Relaxed structures from a DFT study of the etch step *Zn + *OH + HF(g) + H2O(g) → *Zn-F + H2O(g) + H2O(g) (HF turning OH into H2O, with H2O as the proton's relay, with its F going to Zn) on amorphous InGaZnO4 with 6.9 OH per nm²

They can include metastable forms and reference structures, such as a clean host or a free molecule. Learned potentials proposed many of the starting structures, and made any amorphous part.

A slab (FGa12H17In12O56Zn12), relaxed in r2SCAN+rVV10 with the first 49 atoms held:
110
Lattice="10.829 0 0 0.3179 10.7511 0 0 0 27.5" pbc="T T F"
H 6.159 1.301 6.038
H 9.985 6.903 6
O 6.706 1.677 6.732
H 1.831 8.44 6.737
O 10.09 6.826 6.95
O 8.868 9.608 7.05
H 6.772 5.285 7.134
O 2.513 8.651 7.381
H 3.297 10.146 7.561
Zn 3.717 7.121 7.902
Zn 6.086 3.032 8.03
O 6.423 4.947 7.963
O 2.601 5.678 8.016
In 7.698 0.346 8.124
Zn 0.766 6.134 8.088
Ga 9.493 8.29 8.071
O 3.888 10.652 8.162
O 5.386 7.717 8.442
O 4.489 2.702 9.114
O 0.259 7.92 9.051
O 1.716 3.176 9.243
Zn 1.709 9.127 9.236
Ga 4.83 9.322 9.173
O 7.258 2.042 9.269
In 2.622 1.39 9.402
H 9.552 5.044 9.396
O 10.501 5.272 9.447
O 6.345 10.305 9.376
O 8.415 7.617 9.45
In 3.377 4.463 9.578
In 6.727 6.307 9.645
O 9.246 10.389 9.787
O 0.994 0.127 9.881
O 3.435 8.629 10.243
In 5.629 1.426 10.6
O 8.09 4.944 10.619
O 4.987 5.459 10.582
Ga 10.218 0.599 10.681
O 9.913 2.411 10.734
Zn 8.079 2.971 10.749
In 10.23 7.105 10.838
In 7.68 9.351 10.783
In 0.573 3.853 10.89
O 3.678 0.929 11.12
O 2.184 5.177 11.183
Zn 4.381 7.154 11.381
O 6.287 7.765 11.385
O 6.467 2.804 11.964
Zn 2.419 8.977 11.968
O 0.555 8.515 11.879
O 6.583 0.072 11.98
O 1.536 2.347 12.108
O 10.402 5.546 12.207
Zn 5.675 4.57 12.284
Ga 8.683 4.986 12.431
O 9.962 0.347 12.525
O 8.749 8.32 12.485
Ga 2.895 1.19 12.866
O 3.302 7.32 12.901
Ga 7.088 7.532 13.064
Ga 10.276 9.344 13.09
O 8.915 3.315 13.189
O 7.187 5.713 13.217
In 2.309 5.427 13.276
O 3.058 10.103 13.324
In 10.762 2.187 13.461
In 6.537 1.258 13.608
O 4.266 4.609 13.64
O 4.451 1.654 13.889
O 6.003 8.415 14.23
Zn 4.085 8.603 14.17
O 1.638 1.334 14.451
O 0.973 4.043 14.5
Ga 4.738 3.255 14.761
O 1.296 6.583 14.79
O 10.765 9.61 14.846
O 6.61 2.948 15.01
Ga 8.409 3.376 14.991
O 7.391 0.011 15.093
Zn 1.868 10.299 15.188
H 1.843 7.242 15.271
O 9.704 2.101 15.42
O 9.134 4.958 15.552
Ga 6.936 9.191 15.623
Zn 9.201 0.308 15.743
Ga 0.241 5.325 15.748
O 2.849 8.669 15.715
O 8.267 7.97 15.899
In 1.616 2.579 16.09
O 3.676 3.255 16.288
Zn 10.285 8.452 16.325
H 3.307 8.77 16.556
H 3.638 4.156 16.694
Ga 8.586 6.339 16.665
O 5.653 9.303 16.937
O 1.502 0.681 16.997
O 10.399 6.683 16.964
O 0.844 4.192 17.212
F 3.286 5.641 17.275
H 5.56 10.169 17.341
O 10.044 10.116 17.384
H 0.729 0.466 17.538
H 4.077 6.308 17.641
H 1.509 4.686 17.714
H 5.173 7.897 17.705
O 7.334 5.848 17.879
H 5.865 6.525 18.077
O 4.997 7.011 18.115
H 9.428 10.059 18.118
H 7.556 5.055 18.372

A slab (FGa12H17In12O56Zn12), relaxed in r2SCAN+rVV10 with the first 49 atoms held:
110
Lattice="10.829 0 0 0.3179 10.7511 0 0 0 27.5" pbc="T T F"
H 6.159 1.301 6.038
H 9.985 6.903 6
O 6.706 1.677 6.732
H 1.831 8.44 6.737
O 10.09 6.826 6.95
O 8.868 9.608 7.05
H 6.772 5.285 7.134
O 2.513 8.651 7.381
H 3.297 10.146 7.561
Zn 3.717 7.121 7.902
Zn 6.086 3.032 8.03
O 6.423 4.947 7.963
O 2.601 5.678 8.016
In 7.698 0.346 8.124
Zn 0.766 6.134 8.088
Ga 9.493 8.29 8.071
O 3.888 10.652 8.162
O 5.386 7.717 8.442
O 4.489 2.702 9.114
O 0.259 7.92 9.051
O 1.716 3.176 9.243
Zn 1.709 9.127 9.236
Ga 4.83 9.322 9.173
O 7.258 2.042 9.269
In 2.622 1.39 9.402
H 9.552 5.044 9.396
O 10.501 5.272 9.447
O 6.345 10.305 9.376
O 8.415 7.617 9.45
In 3.377 4.463 9.578
In 6.727 6.307 9.645
O 9.246 10.389 9.787
O 0.994 0.127 9.881
O 3.435 8.629 10.243
In 5.629 1.426 10.6
O 8.09 4.944 10.619
O 4.987 5.459 10.582
Ga 10.218 0.599 10.681
O 9.913 2.411 10.734
Zn 8.079 2.971 10.749
In 10.23 7.105 10.838
In 7.68 9.351 10.783
In 0.573 3.853 10.89
O 3.678 0.929 11.12
O 2.184 5.177 11.183
Zn 4.381 7.154 11.381
O 6.287 7.765 11.385
O 6.467 2.804 11.964
Zn 2.419 8.977 11.968
O 0.57 8.497 11.887
O 6.568 0.069 11.968
O 1.542 2.365 12.119
O 10.398 5.532 12.212
Zn 5.678 4.581 12.299
Ga 8.675 4.977 12.437
O 8.774 8.327 12.402
O 9.971 0.344 12.518
Ga 2.89 1.195 12.857
O 3.305 7.312 12.907
Ga 7.146 7.561 13.123
Ga 10.271 9.337 13.073
O 8.903 3.283 13.173
O 7.179 5.72 13.219
In 2.297 5.427 13.266
O 3.04 10.118 13.315
In 10.758 2.171 13.445
In 6.527 1.261 13.584
O 4.291 4.657 13.721
O 4.443 1.663 13.86
Zn 4.071 8.639 14.144
O 5.964 8.466 14.243
O 1.642 1.345 14.462
O 0.979 4.055 14.517
Ga 4.717 3.223 14.784
O 1.304 6.588 14.786
O 10.794 9.639 14.814
O 7.439 0.019 14.998
O 6.592 2.935 15.014
Ga 8.393 3.318 14.975
H 1.818 7.326 15.194
O 8.384 7.85 15.18
Zn 1.855 10.314 15.188
O 9.733 2.098 15.428
H 4.725 5.821 15.399
O 9.131 4.895 15.49
Ga 7.098 9.157 15.541
Ga 0.215 5.347 15.718
O 2.802 8.672 15.663
Zn 9.21 0.316 15.753
In 1.518 2.574 16.102
Zn 10.292 8.418 16.192
O 3.614 3.152 16.29
Ga 8.49 6.392 16.323
O 4.744 5.743 16.371
H 3.144 8.54 16.562
H 5.713 5.812 16.676
H 3.719 4 16.751
O 10.264 6.683 16.881
O 1.343 0.686 16.997
O 0.952 4.301 17.167
H 4.282 6.892 17.18
O 6.704 8.994 17.307
O 9.747 9.947 17.321
O 7.048 6.186 17.387
H 5.771 9.046 17.544
H 0.66 0.473 17.643
H 6.82 7.099 17.659
F 4.098 7.664 17.77
H 8.958 9.813 17.859
H 0.515 4.382 18.019

A slab (FGa12H17In12O56Zn12), relaxed in r2SCAN+rVV10 with the first 49 atoms held:
110
Lattice="10.829 0 0 0.3179 10.7511 0 0 0 27.5" pbc="T T F"
H 6.159 1.301 6.038
H 9.985 6.903 6
O 6.706 1.677 6.732
H 1.831 8.44 6.737
O 10.09 6.826 6.95
O 8.868 9.608 7.05
H 6.772 5.285 7.134
O 2.513 8.651 7.381
H 3.297 10.146 7.561
Zn 3.717 7.121 7.902
Zn 6.086 3.032 8.03
O 6.423 4.947 7.963
O 2.601 5.678 8.016
In 7.698 0.346 8.124
Zn 0.766 6.134 8.088
Ga 9.493 8.29 8.071
O 3.888 10.652 8.162
O 5.386 7.717 8.442
O 4.489 2.702 9.114
O 0.259 7.92 9.051
O 1.716 3.176 9.243
Zn 1.709 9.127 9.236
Ga 4.83 9.322 9.173
O 7.258 2.042 9.269
In 2.622 1.39 9.402
H 9.552 5.044 9.396
O 10.501 5.272 9.447
O 6.345 10.305 9.376
O 8.415 7.617 9.45
In 3.377 4.463 9.578
In 6.727 6.307 9.645
O 9.246 10.389 9.787
O 0.994 0.127 9.881
O 3.435 8.629 10.243
In 5.629 1.426 10.6
O 8.09 4.944 10.619
O 4.987 5.459 10.582
Ga 10.218 0.599 10.681
O 9.913 2.411 10.734
Zn 8.079 2.971 10.749
In 10.23 7.105 10.838
In 7.68 9.351 10.783
In 0.573 3.853 10.89
O 3.678 0.929 11.12
O 2.184 5.177 11.183
Zn 4.381 7.154 11.381
O 6.287 7.765 11.385
O 6.467 2.804 11.964
Zn 2.419 8.977 11.968
O 0.561 8.526 11.858
O 6.572 0.079 11.967
O 10.411 5.534 12.207
O 1.537 2.356 12.268
Zn 5.691 4.597 12.267
Ga 8.686 4.975 12.436
O 8.774 8.331 12.399
O 9.996 0.37 12.528
Ga 2.908 1.203 12.842
O 3.255 7.339 12.87
Ga 10.26 9.358 13.042
Ga 7.146 7.568 13.15
O 8.937 3.279 13.155
O 7.176 5.72 13.192
In 2.246 5.469 13.259
O 2.906 10.179 13.352
In 6.473 1.252 13.593
In 10.775 2.145 13.605
O 4.226 4.657 13.594
O 4.388 1.697 13.894
Zn 4.028 8.622 14.123
O 5.903 8.577 14.109
O 0.973 4.116 14.548
O 1.093 6.723 14.644
Ga 4.743 3.326 14.707
O 10.688 9.662 14.811
O 1.534 1.347 14.861
Ga 8.349 3.349 14.93
O 6.566 2.955 14.958
O 7.301 0.033 15.071
H 1.692 7.35 15.121
O 8.19 7.832 15.144
Zn 1.787 10.218 15.172
O 9.076 4.946 15.388
O 9.604 2.103 15.468
Ga 6.921 9.163 15.534
O 2.791 8.568 15.612
Ga 10.93 5.467 15.656
Zn 9.075 0.336 15.777
Zn 10.066 8.392 16.063
In 1.671 2.88 16.207
O 3.773 3.358 16.289
Ga 8.281 6.343 16.298
H 3.137 8.543 16.519
H 4.032 4.027 16.932
O 10.048 6.723 16.864
O 1.069 4.721 17.112
O 6.814 5.934 17.215
O 6.392 8.866 17.234
O 9.601 9.902 17.312
O 1.427 10.307 17.442
H 6.397 6.774 17.462
H 5.578 9.284 17.537
H 0.5 10.082 17.677
H 1.245 0.564 17.756
H 8.839 9.772 17.887
O 1.534 1.891 18.021
H 0.695 4.929 17.973
H 2.563 9.587 18.005
F 3.415 9.107 18.186
H 0.943 2.302 18.656

A slab (FGa12H13In12O54Zn12), relaxed in r2SCAN+rVV10 with the first 49 atoms held:
104
Lattice="10.829 0 0 0.3179 10.7511 0 0 0 27.5" pbc="T T F"
H 6.159 1.301 6.038
H 9.985 6.903 6
O 6.706 1.677 6.732
H 1.831 8.44 6.737
O 10.09 6.826 6.95
O 8.868 9.608 7.05
H 6.772 5.285 7.134
O 2.513 8.651 7.381
H 3.297 10.146 7.561
Zn 3.717 7.121 7.902
Zn 6.086 3.032 8.03
O 6.423 4.947 7.963
O 2.601 5.678 8.016
In 7.698 0.346 8.124
Zn 0.766 6.134 8.088
Ga 9.493 8.29 8.071
O 3.888 10.652 8.162
O 5.386 7.717 8.442
O 4.489 2.702 9.114
O 0.259 7.92 9.051
O 1.716 3.176 9.243
Zn 1.709 9.127 9.236
Ga 4.83 9.322 9.173
O 7.258 2.042 9.269
In 2.622 1.39 9.402
H 9.552 5.044 9.396
O 10.501 5.272 9.447
O 6.345 10.305 9.376
O 8.415 7.617 9.45
In 3.377 4.463 9.578
In 6.727 6.307 9.645
O 9.246 10.389 9.787
O 0.994 0.127 9.881
O 3.435 8.629 10.243
In 5.629 1.426 10.6
O 8.09 4.944 10.619
O 4.987 5.459 10.582
Ga 10.218 0.599 10.681
O 9.913 2.411 10.734
Zn 8.079 2.971 10.749
In 10.23 7.105 10.838
In 7.68 9.351 10.783
In 0.573 3.853 10.89
O 3.678 0.929 11.12
O 2.184 5.177 11.183
Zn 4.381 7.154 11.381
O 6.287 7.765 11.385
O 6.467 2.804 11.964
Zn 2.419 8.977 11.968
O 0.567 8.505 11.873
O 6.598 0.085 11.965
O 1.537 2.363 12.123
O 10.403 5.542 12.216
Zn 5.678 4.575 12.288
Ga 8.678 4.986 12.433
O 8.772 8.316 12.437
O 9.962 0.346 12.522
Ga 2.886 1.189 12.861
O 3.292 7.318 12.902
Ga 7.117 7.555 13.089
Ga 10.277 9.338 13.065
O 8.915 3.31 13.194
O 7.188 5.724 13.22
In 2.3 5.436 13.278
O 3.035 10.11 13.322
In 10.751 2.179 13.447
In 6.512 1.23 13.614
O 4.259 4.614 13.652
O 4.434 1.651 13.883
O 5.998 8.526 14.147
Zn 4.095 8.612 14.154
O 1.626 1.334 14.461
O 0.954 4.068 14.535
Ga 4.727 3.246 14.752
O 10.8 9.613 14.814
O 1.332 6.591 14.855
O 6.591 2.934 15.007
Ga 8.391 3.342 14.989
O 7.713 10.749 15.072
Zn 1.893 10.29 15.194
H 1.876 7.265 15.316
O 9.717 2.089 15.432
O 8.324 7.905 15.479
O 9.108 4.905 15.584
Ga 6.956 9.161 15.616
Zn 9.201 0.287 15.677
Ga 0.2 5.35 15.76
O 2.935 8.71 15.75
In 1.51 2.566 16.092
Zn 10.255 8.39 16.175
O 3.615 3.216 16.265
Ga 8.463 6.38 16.505
H 3.486 8.849 16.534
H 3.65 4.019 16.796
O 10.282 6.679 16.95
O 1.377 0.688 17.005
O 5.845 9.1 17.033
O 0.977 4.289 17.19
F 9.85 9.99 17.286
H 6.009 8.27 17.502
H 0.659 0.469 17.61
O 7.017 6.222 17.556
H 0.539 4.346 18.044
H 7.076 5.533 18.222

A slab (FGa12H13In12O54Zn12), relaxed in r2SCAN+rVV10 with the first 49 atoms held:
104
Lattice="10.829 0 0 0.3179 10.7511 0 0 0 27.5" pbc="T T F"
H 6.159 1.301 6.038
H 9.985 6.903 6
O 6.706 1.677 6.732
H 1.831 8.44 6.737
O 10.09 6.826 6.95
O 8.868 9.608 7.05
H 6.772 5.285 7.134
O 2.513 8.651 7.381
H 3.297 10.146 7.561
Zn 3.717 7.121 7.902
Zn 6.086 3.032 8.03
O 6.423 4.947 7.963
O 2.601 5.678 8.016
In 7.698 0.346 8.124
Zn 0.766 6.134 8.088
Ga 9.493 8.29 8.071
O 3.888 10.652 8.162
O 5.386 7.717 8.442
O 4.489 2.702 9.114
O 0.259 7.92 9.051
O 1.716 3.176 9.243
Zn 1.709 9.127 9.236
Ga 4.83 9.322 9.173
O 7.258 2.042 9.269
In 2.622 1.39 9.402
H 9.552 5.044 9.396
O 10.501 5.272 9.447
O 6.345 10.305 9.376
O 8.415 7.617 9.45
In 3.377 4.463 9.578
In 6.727 6.307 9.645
O 9.246 10.389 9.787
O 0.994 0.127 9.881
O 3.435 8.629 10.243
In 5.629 1.426 10.6
O 8.09 4.944 10.619
O 4.987 5.459 10.582
Ga 10.218 0.599 10.681
O 9.913 2.411 10.734
Zn 8.079 2.971 10.749
In 10.23 7.105 10.838
In 7.68 9.351 10.783
In 0.573 3.853 10.89
O 3.678 0.929 11.12
O 2.184 5.177 11.183
Zn 4.381 7.154 11.381
O 6.287 7.765 11.385
O 6.467 2.804 11.964
Zn 2.419 8.977 11.968
O 0.567 8.505 11.873
O 6.598 0.085 11.964
O 1.538 2.364 12.123
O 10.402 5.542 12.215
Zn 5.678 4.575 12.289
Ga 8.677 4.986 12.433
O 8.772 8.316 12.438
O 9.963 0.347 12.522
Ga 2.887 1.188 12.861
O 3.294 7.318 12.903
Ga 7.115 7.555 13.088
Ga 10.277 9.339 13.065
O 8.915 3.311 13.197
O 7.187 5.724 13.219
In 2.302 5.435 13.279
O 3.036 10.111 13.322
In 10.752 2.181 13.448
In 6.515 1.23 13.613
O 4.259 4.612 13.654
O 4.436 1.65 13.881
O 6 8.524 14.15
Zn 4.096 8.614 14.154
O 1.627 1.334 14.46
O 0.953 4.067 14.536
Ga 4.727 3.242 14.753
O 10.801 9.613 14.814
O 1.336 6.588 14.856
O 6.592 2.932 15.009
Ga 8.392 3.343 14.993
O 7.718 10.748 15.068
Zn 1.892 10.291 15.193
H 1.877 7.265 15.315
O 9.72 2.091 15.434
O 8.326 7.905 15.489
O 9.107 4.906 15.592
Ga 6.958 9.163 15.617
Zn 9.205 0.288 15.676
O 2.935 8.712 15.749
Ga 0.202 5.35 15.762
In 1.505 2.564 16.093
Zn 10.255 8.391 16.177
O 3.613 3.202 16.265
Ga 8.468 6.381 16.517
H 3.485 8.85 16.534
H 3.667 3.983 16.825
O 1.375 0.685 17.006
O 10.289 6.68 16.952
O 5.846 9.114 17.034
O 0.978 4.287 17.192
F 9.852 9.992 17.288
H 6.016 8.295 17.519
H 0.657 0.464 17.61
O 7.032 6.225 17.581
H 0.536 4.342 18.043
H 7.114 5.562 18.27

A slab (FGa12H13In12O54Zn12), relaxed in r2SCAN+rVV10 with the first 49 atoms held:
104
Lattice="10.829 0 0 0.3179 10.7511 0 0 0 27.5" pbc="T T F"
H 6.16 1.3 6.04
H 9.98 6.9 6
O 6.71 1.68 6.73
H 1.83 8.44 6.74
O 10.09 6.83 6.95
O 8.87 9.61 7.05
H 6.77 5.29 7.13
O 2.51 8.65 7.38
H 3.3 10.15 7.56
Zn 3.72 7.12 7.9
Zn 6.09 3.03 8.03
O 6.42 4.95 7.96
O 2.6 5.68 8.02
In 7.7 0.35 8.12
Zn 0.77 6.13 8.09
Ga 9.49 8.29 8.07
O 3.89 10.65 8.16
O 5.39 7.72 8.44
O 0.26 7.92 9.05
O 4.49 2.7 9.11
O 1.72 3.18 9.24
Zn 1.71 9.13 9.24
Ga 4.83 9.32 9.17
O 7.26 2.04 9.27
In 2.62 1.39 9.4
H 9.55 5.04 9.4
O 10.5 5.27 9.45
O 8.42 7.62 9.45
O 6.35 10.31 9.38
In 3.38 4.46 9.58
In 6.73 6.31 9.65
O 9.25 10.39 9.79
O 0.99 0.13 9.88
O 3.44 8.63 10.24
In 5.63 1.43 10.6
O 8.09 4.94 10.62
O 4.99 5.46 10.58
Ga 10.22 0.6 10.68
O 9.91 2.41 10.73
Zn 8.08 2.97 10.75
In 10.23 7.1 10.84
In 7.68 9.35 10.78
In 0.57 3.85 10.89
O 3.68 0.93 11.12
O 2.18 5.18 11.18
Zn 4.38 7.15 11.38
O 6.29 7.77 11.38
O 6.47 2.8 11.96
Zn 2.42 8.98 11.97
O 0.572 8.501 11.875
O 6.59 0.078 11.968
O 1.539 2.361 12.12
O 10.4 5.535 12.218
Zn 5.677 4.574 12.288
Ga 8.677 4.975 12.438
O 8.777 8.319 12.423
O 9.97 0.349 12.523
Ga 2.892 1.195 12.861
O 3.292 7.319 12.901
Ga 7.131 7.55 13.095
Ga 10.279 9.339 13.059
O 8.909 3.292 13.19
O 7.181 5.718 13.208
In 2.295 5.436 13.276
O 3.035 10.114 13.326
In 10.756 2.183 13.448
In 6.519 1.245 13.6
O 4.254 4.61 13.649
O 4.438 1.657 13.88
Zn 4.092 8.614 14.147
O 5.99 8.509 14.16
O 1.632 1.343 14.466
O 0.959 4.072 14.528
Ga 4.731 3.25 14.756
O 1.307 6.601 14.837
O 10.811 9.623 14.809
O 6.592 2.929 15.004
Ga 8.39 3.336 14.993
O 7.424 0.022 15.055
Zn 1.896 10.297 15.183
H 1.856 7.27 15.299
O 8.349 7.884 15.343
O 9.733 2.102 15.441
O 9.106 4.912 15.535
Ga 7.018 9.165 15.554
Zn 9.236 0.299 15.675
Ga 0.181 5.354 15.747
O 2.918 8.699 15.74
In 1.512 2.585 16.092
Zn 10.248 8.367 16.125
O 3.625 3.197 16.272
Ga 8.421 6.375 16.445
H 3.424 8.793 16.557
H 3.736 3.939 16.877
O 10.24 6.679 16.925
O 1.392 0.696 17.001
O 5.987 8.985 17.037
O 0.947 4.295 17.186
F 9.727 9.934 17.256
O 6.975 6.084 17.442
H 6.499 6.923 17.539
H 0.746 0.487 17.683
H 6.182 9.636 17.717
H 0.474 4.339 18.022

A slab (FGa12H13In12O54Zn12), relaxed in r2SCAN+rVV10 with the first 49 atoms held:
104
Lattice="10.829 0 0 0.3179 10.7511 0 0 0 27.5" pbc="T T F"
H 6.16 1.3 6.04
H 9.98 6.9 6
O 6.71 1.68 6.73
H 1.83 8.44 6.74
O 10.09 6.83 6.95
O 8.87 9.61 7.05
H 6.77 5.29 7.13
O 2.51 8.65 7.38
H 3.3 10.15 7.56
Zn 3.72 7.12 7.9
Zn 6.09 3.03 8.03
O 6.42 4.95 7.96
O 2.6 5.68 8.02
In 7.7 0.35 8.12
Zn 0.77 6.13 8.09
Ga 9.49 8.29 8.07
O 3.89 10.65 8.16
O 5.39 7.72 8.44
O 0.26 7.92 9.05
O 4.49 2.7 9.11
O 1.72 3.18 9.24
Zn 1.71 9.13 9.24
Ga 4.83 9.32 9.17
O 7.26 2.04 9.27
In 2.62 1.39 9.4
H 9.55 5.04 9.4
O 10.5 5.27 9.45
O 8.42 7.62 9.45
O 6.35 10.31 9.38
In 3.38 4.46 9.58
In 6.73 6.31 9.65
O 9.25 10.39 9.79
O 0.99 0.13 9.88
O 3.44 8.63 10.24
In 5.63 1.43 10.6
O 8.09 4.94 10.62
O 4.99 5.46 10.58
Ga 10.22 0.6 10.68
O 9.91 2.41 10.73
Zn 8.08 2.97 10.75
In 10.23 7.1 10.84
In 7.68 9.35 10.78
In 0.57 3.85 10.89
O 3.68 0.93 11.12
O 2.18 5.18 11.18
Zn 4.38 7.15 11.38
O 6.29 7.77 11.38
O 6.47 2.8 11.96
Zn 2.42 8.98 11.97
O 0.574 8.497 11.884
O 6.571 0.07 11.965
O 1.543 2.36 12.103
O 10.397 5.53 12.215
Zn 5.682 4.579 12.287
Ga 8.676 4.973 12.44
O 8.778 8.324 12.412
O 9.98 0.341 12.522
Ga 2.902 1.207 12.858
O 3.3 7.32 12.905
Ga 7.146 7.556 13.115
Ga 10.277 9.333 13.074
O 8.901 3.278 13.178
O 7.177 5.719 13.205
In 2.307 5.422 13.271
O 3.041 10.115 13.338
In 10.757 2.18 13.431
In 6.54 1.257 13.584
O 4.261 4.598 13.649
O 4.452 1.648 13.881
Zn 4.121 8.639 14.091
O 5.999 8.517 14.207
O 1.649 1.36 14.439
O 0.967 4.067 14.513
Ga 4.736 3.241 14.761
O 1.324 6.584 14.817
O 10.826 9.606 14.818
O 7.483 0.025 14.987
O 6.599 2.924 15.012
Ga 8.399 3.323 14.985
Zn 1.865 10.306 15.135
H 1.841 7.293 15.242
O 8.38 7.846 15.247
O 9.757 2.106 15.433
O 9.12 4.904 15.491
Ga 7.113 9.173 15.539
Ga 0.19 5.349 15.728
F 2.906 8.696 15.678
Zn 9.248 0.317 15.755
In 1.499 2.572 16.081
Zn 10.245 8.394 16.193
O 3.618 3.183 16.268
Ga 8.434 6.364 16.389
O 1.388 0.652 16.941
H 3.719 3.93 16.869
O 10.244 6.662 16.9
O 0.944 4.282 17.173
O 6.605 9.04 17.272
O 9.783 9.954 17.325
O 7.004 6.07 17.406
H 5.878 9.612 17.531
H 0.742 0.404 17.612
H 6.603 6.93 17.605
H 8.988 9.829 17.856
H 0.464 4.329 18.005

A slab (FGa12H13In12O54Zn12), relaxed in r2SCAN+rVV10 with the first 49 atoms held:
104
Lattice="10.829 0 0 0.3179 10.7511 0 0 0 27.5" pbc="T T F"
H 6.159 1.301 6.038
H 9.985 6.903 6
O 6.706 1.677 6.732
H 1.831 8.44 6.737
O 10.09 6.826 6.95
O 8.868 9.608 7.05
H 6.772 5.285 7.134
O 2.513 8.651 7.381
H 3.297 10.146 7.561
Zn 3.717 7.121 7.902
Zn 6.086 3.032 8.03
O 6.423 4.947 7.963
O 2.601 5.678 8.016
In 7.698 0.346 8.124
Zn 0.766 6.134 8.088
Ga 9.493 8.29 8.071
O 3.888 10.652 8.162
O 5.386 7.717 8.442
O 4.489 2.702 9.114
O 0.259 7.92 9.051
O 1.716 3.176 9.243
Zn 1.709 9.127 9.236
Ga 4.83 9.322 9.173
O 7.258 2.042 9.269
In 2.622 1.39 9.402
H 9.552 5.044 9.396
O 10.501 5.272 9.447
O 6.345 10.305 9.376
O 8.415 7.617 9.45
In 3.377 4.463 9.578
In 6.727 6.307 9.645
O 9.246 10.389 9.787
O 0.994 0.127 9.881
O 3.435 8.629 10.243
In 5.629 1.426 10.6
O 8.09 4.944 10.619
O 4.987 5.459 10.582
Ga 10.218 0.599 10.681
O 9.913 2.411 10.734
Zn 8.079 2.971 10.749
In 10.23 7.105 10.838
In 7.68 9.351 10.783
In 0.573 3.853 10.89
O 3.678 0.929 11.12
O 2.184 5.177 11.183
Zn 4.381 7.154 11.381
O 6.287 7.765 11.385
O 6.467 2.804 11.964
Zn 2.419 8.977 11.968
O 6.599 0.109 11.95
O 0.572 8.482 11.917
O 10.408 5.522 12.203
O 1.514 2.336 12.311
Zn 5.695 4.607 12.271
Ga 8.68 4.975 12.433
O 8.79 8.306 12.352
O 9.983 0.311 12.521
Ga 2.919 1.199 12.826
O 3.286 7.37 12.877
Ga 10.246 9.294 13.118
O 8.91 3.29 13.195
In 2.28 5.508 13.245
O 7.161 5.702 13.177
Ga 7.167 7.561 13.169
O 2.871 10.199 13.361
In 6.508 1.304 13.57
In 10.687 2.064 13.558
O 4.232 4.66 13.616
O 4.386 1.706 13.904
O 5.927 8.719 13.993
Zn 4.079 8.688 14.093
O 0.941 4.191 14.479
Ga 4.753 3.328 14.72
O 1.307 6.688 14.755
O 1.464 1.292 14.913
O 10.642 9.621 14.875
O 7.347 0.123 15.026
O 6.571 3.008 14.99
Ga 8.371 3.41 14.991
O 8.097 7.81 14.972
H 1.866 7.369 15.206
Zn 1.741 10.136 15.168
Ga 6.987 9.235 15.412
O 9.625 2.127 15.483
O 9.111 5.006 15.476
O 2.933 8.584 15.631
Ga 10.963 5.541 15.66
Zn 9.114 0.322 15.822
In 1.608 2.926 15.994
O 3.697 3.339 16.297
Ga 8.414 6.545 16.272
H 3.229 8.648 16.543
Zn 10.573 8.7 16.734
O 10.189 6.867 16.803
H 3.878 4.078 16.89
O 6.376 9.055 17.121
O 0.937 4.494 17.161
F 1.219 9.884 17.154
O 7.058 6.202 17.385
O 9.271 9.984 17.412
H 6.011 9.868 17.48
H 6.601 7.031 17.583
H 8.375 9.69 17.624
H 0.375 4.434 17.941
